Relaxed surfaces of AuZnCd2 (Fm-3m)

Miller indices refer to the conventional cell with roughly a = 6.6 Å. A slab's termination, or an adsorbate's site, needn't be the most stable one. Unless it was free, the lattice is the bulk crystal's, which may come from another functional.

A (311) slab (14 Au, 28 Cd and 14 Zn atoms), relaxed in r2SCAN with the first 22 atoms held:
56
Lattice="4.7063 0 0 0 15.6089 0 0 0 28.4273" pbc="T T F"
Cd 0 7.095 11.705
Cd 2.353 14.899 11.705
Au 0 4.257 12.207
Au 2.353 12.061 12.207
Cd 0 1.419 12.709
Cd 2.353 9.223 12.709
Zn 2.353 6.385 13.21
Zn 0 14.19 13.21
Cd 2.353 3.547 13.712
Cd 0 11.352 13.712
Au 2.353 0.709 14.214
Au 0 8.514 14.214
Cd 0 5.676 14.715
Cd 2.353 13.48 14.715
Zn 0 2.838 15.217
Zn 2.353 10.642 15.217
Cd 0 0 15.719
Cd 2.353 7.804 15.719
Au 2.353 4.966 16.22
Au 0 12.771 16.22
Cd 2.353 2.128 16.722
Cd 0 9.933 16.722
Cd 2.353 15.337 6.954
Zn 0 3.806 7.245
Zn 0 1.187 7.467
Au 2.353 2.505 7.467
Cd 2.353 5.261 7.617
Cd 0 14.026 7.828
Zn 2.353 12.485 7.918
Au 0 11.353 8.524
Cd 0 6.28 8.794
Zn 0 8.953 9.474
Zn 2.353 1.083 9.636
Cd 2.353 10.461 9.845
Cd 0 2.863 9.868
Au 2.353 7.625 9.996
Au 0 0.06 10.242
Cd 2.353 4.768 10.697
Cd 0 12.849 10.821
Cd 0 4.179 17.606
Cd 2.353 12.26 17.731
Au 0 1.359 18.185
Au 2.353 9.403 18.432
Cd 2.353 6.567 18.583
Cd 0 14.165 18.559
Zn 2.353 0.336 18.791
Zn 0 8.075 18.953
Cd 0 10.748 19.634
Au 0 5.675 19.904
Zn 2.353 4.542 20.509
Cd 0 3.002 20.6
Cd 2.353 11.767 20.81
Zn 0 0.232 20.96
Au 2.353 14.523 20.96
Zn 0 13.222 21.182
Cd 2.353 1.691 21.473

A (311) slab (7 Au, 14 Cd and 7 Zn atoms), relaxed in r2SCAN with the first 10 atoms held:
28
Lattice="4.7063 0 0 -2.3531 7.8045 0 0 0 27.9256" pbc="T T F"
Au 0 0 11.705
Cd 2.353 4.966 12.207
Zn 2.353 2.128 12.709
Cd 0 7.095 13.21
Au 0 4.257 13.712
Cd 0 1.419 14.214
Zn 2.353 6.385 14.715
Cd 2.353 3.547 15.217
Au 2.353 0.709 15.719
Cd 0 5.676 16.22
Cd 2.353 1.907 7.489
Zn 0 0.402 7.611
Cd 2.353 5.443 7.744
Cd 0 3.556 7.92
Au 0 6.931 7.93
Au 2.353 3.564 9.839
Zn 0 5.467 10.115
Cd 2.353 0.596 10.298
Cd 0 2.756 11.139
Cd 0 0.105 17.304
Au 2.353 5.058 17.683
Cd 2.353 2.181 17.975
Zn 0 4.003 18.393
Au 0 1.788 19.735
Zn 2.353 3.819 20.19
Cd 2.353 6.774 20.168
Zn 2.353 0.657 20.373
Cd 0 5.234 20.915
